Relaxed surfaces of Th2MoO5 (I4/m)

Miller indices refer to the conventional cell with roughly a = 8.9 Å, c = 5.7 Å. A slab's termination, or an adsorbate's site, needn't be the most stable one. Unless it was free, the lattice is the bulk crystal's, which may come from another functional.

A (110) slab (4 Mo, 20 O and 8 Th atoms), relaxed in r2SCAN:
32
Lattice="5.8768 0 0 2.9384 6.2519 0 0 0 28.1237" pbc="T T F"
O 4.37 4.323 8.591
O 7.495 4.37 8.579
Mo 2.939 5.812 8.734
Th 2.997 2.602 9.216
O 4.336 0.726 9.546
O 1.512 0.642 9.551
Th 5.897 4.972 10.269
O 1.503 3.043 10.936
O 4.428 3.059 10.971
Th 5.892 1.192 11.481
O 4.363 5.593 12.122
O 7.426 5.584 12.126
Th 2.955 3.656 12.825
O 1.373 1.93 13.41
O 4.534 1.925 13.42
Mo 1.898 0.005 14.067
Mo 4.009 0.001 14.071
O 4.312 4.334 14.719
O 7.473 4.329 14.729
Th 5.891 2.603 15.314
O 1.42 0.674 16.013
O 4.482 0.666 16.017
Th 2.953 5.067 16.658
O 4.418 3.199 17.168
O 7.343 3.215 17.202
Th 2.948 1.287 17.87
O 4.51 5.532 18.592
O 7.335 5.618 18.587
Th 5.85 3.657 18.922
Mo 5.908 0.446 19.405
O 4.477 1.935 19.547
O 1.352 1.89 19.561

A (110) slab (4 Mo, 20 O and 8 Th atoms, net moment 1 μB), relaxed in r2SCAN with the first 13 atoms held:
32
Lattice="5.8768 0 0 2.9384 6.2519 0 0 0 27.4137" pbc="T T F"
Mo 1.062 0 11.43
Mo 4.815 0 11.43
O 4.523 4.33 12.101
O 7.231 4.33 12.101
Th 2.938 2.632 12.678
O 1.584 0.671 13.352
O 4.293 0.671 13.352
Th 5.877 5.004 14.062
O 1.469 3.126 14.556
O 4.408 3.126 14.556
Th 5.877 1.248 15.05
O 4.293 5.581 15.76
O 7.461 5.581 15.76
Th 2.941 4.872 8.024
O 1.584 3.181 8.394
O 4.296 3.18 8.394
Th 2.938 1.411 9.025
O 4.475 5.725 9.392
O 7.28 5.729 9.39
Th 5.877 3.709 10.171
O 1.519 1.964 10.778
O 4.358 1.965 10.777
Th 2.938 3.623 16.423
O 1.369 1.797 16.925
O 4.509 1.797 16.925
Mo 4.773 6.168 17.797
Mo 6.981 6.169 17.797
O 4.424 4.265 18.16
O 7.331 4.266 18.161
Th 5.877 2.496 18.758
O 1.457 0.885 19.343
O 4.421 0.885 19.344

A (101) slab (6 Mo, 30 O and 12 Th atoms), relaxed in r2SCAN:
48
Lattice="6.908 0 0 1.2499 6.794 0 0 0 29.6938" pbc="T T F"
O 2.36 6.461 7.921
O 6.803 2.225 8.401
Mo 1.82 1.53 8.558
Th 5.805 0.181 8.666
O 5.823 4.975 8.905
O 3.618 0.683 9.198
Th 3.596 5.244 9.479
O 2.423 3.238 9.619
O 1.236 5.64 10.22
Th 6.939 3.585 10.4
O 5.779 1.388 10.705
O 4.642 3.856 11.215
Mo 0.482 0.38 11.549
Th 3.582 1.768 11.462
O 3.697 6.396 11.539
O 1.289 2.251 12.06
O 6.866 4.598 12.692
O 4.507 0.372 13.222
Th 4.552 5.023 13.341
Mo 7.715 6.416 13.306
O 3.441 2.86 13.632
O 2.322 5.285 14.214
Th 1.133 3.14 14.298
O 6.846 1.106 14.746
O 5.72 3.605 14.948
Th 4.525 1.571 15.396
O 4.585 6.221 15.48
O 2.217 1.851 16.063
Mo 6.101 5.089 16.388
Th 2.356 6.482 16.353
O 1.151 4.339 16.472
O 5.7 0.113 17.002
O 4.369 2.46 17.635
Mo 5.176 4.332 18.145
Th 2.076 2.943 18.233
O 3.211 5.11 18.156
O 1.015 0.855 18.479
O 6.787 3.324 18.989
Th 5.627 1.127 19.295
O 5.672 5.865 19.474
O 3.235 1.473 20.076
Th 3.312 6.262 20.216
O 2.039 4.028 20.497
O 7.992 6.53 20.79
Th 6.761 4.53 21.029
Mo 3.838 3.181 21.137
O 5.763 2.486 21.293
O 4.548 5.045 21.774

A (211) slab (8 Mo, 40 O and 16 Th atoms), relaxed in r2SCAN with the first 22 atoms held:
64
Lattice="6.908 0 0 3.1583 10.1358 0 0 0 28.4466" pbc="T T F"
O 1.281 0.281 12.002
O 9.001 8.778 12.307
Th 6.79 9.693 12.291
Th 2.026 6.392 12.875
O 6.723 7.307 12.859
O 4.377 5.668 13.164
O 2.204 4.021 13.403
Th 4.529 3.299 13.465
Mo 3.61 9.379 13.63
O 6.841 2.538 13.771
O 4.495 0.899 14.075
O 5.571 9.237 14.371
O 3.225 7.597 14.676
Mo 6.456 0.757 14.816
O 7.862 6.114 15.043
Th 5.538 6.837 14.982
O 5.689 4.468 15.283
O 3.343 2.828 15.587
Th 8.04 3.744 15.572
O 1.065 1.358 16.14
Th 3.276 0.442 16.155
O 8.785 9.854 16.444
O 3.72 0.869 7.919
O 4.665 9.529 8.275
Mo 1.749 1.34 8.45
O 9.062 7.955 8.644
Th 6.849 8.702 8.601
O 7.065 6.258 8.725
O 4.459 4.542 9.072
Th 2.364 5.613 9.13
O 2.181 3.063 9.363
O 6.875 1.483 9.635
Th 4.555 2.221 9.599
Mo 6.096 5.187 10.223
Th 3.298 9.246 10.177
O 7.894 9.981 10.208
O 5.676 8.445 10.537
O 3.259 6.812 10.831
O 8.116 5.038 11.016
O 5.787 3.384 11.35
Mo 5.241 6.659 11.521
Th 1.126 2.628 11.613
O 3.465 1.999 11.729
O 6.601 8.136 16.718
Th 8.94 7.508 16.833
Mo 4.826 3.477 16.925
O 4.279 6.752 17.097
O 1.951 5.098 17.431
O 6.807 3.324 17.616
O 4.39 1.691 17.909
O 2.172 0.155 18.239
Mo 3.97 4.949 18.223
Th 6.768 0.89 18.27
Th 5.511 7.915 18.848
O 3.191 8.652 18.811
O 7.884 7.073 19.083
Th 7.702 4.523 19.317
O 5.607 5.594 19.375
O 3.001 3.877 19.722
Th 3.217 1.435 19.845
O 1.004 2.181 19.803
Mo 8.317 8.796 19.997
O 5.401 0.607 20.171
O 6.346 9.266 20.528

A (121) slab (8 Mo, 40 O and 16 Th atoms), relaxed in r2SCAN with the first 32 atoms held:
64
Lattice="6.908 0 0 -3.1583 10.1358 0 0 0 27.2782" pbc="T T F"
O 2.315 3.764 11.138
O -1.163 5.878 11.091
O 2.531 8.039 11.194
O -0.954 9.971 11.179
O 5.725 1.931 11.291
Mo 0.798 5.193 11.406
Th 1.37 10.084 11.895
Th 4.526 3.968 12.031
Th -2.026 7.931 11.966
Th 1.129 1.815 12.103
Mo 1.702 6.706 12.592
O 3.683 9.968 12.706
O 3.454 1.928 12.819
O -0.031 3.86 12.803
O 3.663 6.021 12.907
O 0.185 8.135 12.859
O -2.093 7.95 14.419
O 1.337 10.065 14.371
O 1.281 2.089 14.475
O 4.704 4.021 14.459
O 1.317 6.117 14.572
Mo 3.298 9.379 14.686
Th 3.632 1.982 15.247
Th 0.121 4.134 15.176
Th 0.118 8.154 15.312
Th 3.629 6.002 15.383
Mo 0.452 0.757 15.872
O 2.433 4.019 15.987
O 5.843 2.186 16.14
O -0.954 6.114 16.1
O 2.469 8.047 16.084
O 2.413 0.071 16.188
O 3.168 1.628 7.84
O 3.514 9.636 7.9
O 3.553 5.869 8.005
O 0.046 7.856 8.042
Mo 5.17 0.974 8.107
O 0.109 3.923 8.06
Th 2.402 3.746 8.733
Th -1.11 5.933 8.704
Th 2.377 7.76 8.839
Th -1.157 9.895 8.769
Mo 6.11 2.511 9.283
O 1.248 5.809 9.482
O 1.223 9.865 9.52
O 4.582 3.922 9.618
O -2.185 7.902 9.615
O 1.153 1.826 9.659
O 0.096 4.123 17.619
O 3.575 2.028 17.66
O 0.277 8.183 17.663
O 0.002 0.14 17.796
O 3.777 6.22 17.758
Mo 2.047 3.439 17.995
Th 2.623 8.325 18.439
Th 5.756 2.204 18.546
Th -0.752 6.19 18.509
Th 2.36 0.017 18.574
O 1.141 2.027 19.218
Mo 2.987 4.976 19.171
O -1.955 8.23 19.236
O 4.605 0.08 19.273
O 4.99 4.321 19.438
O 1.485 6.449 19.379
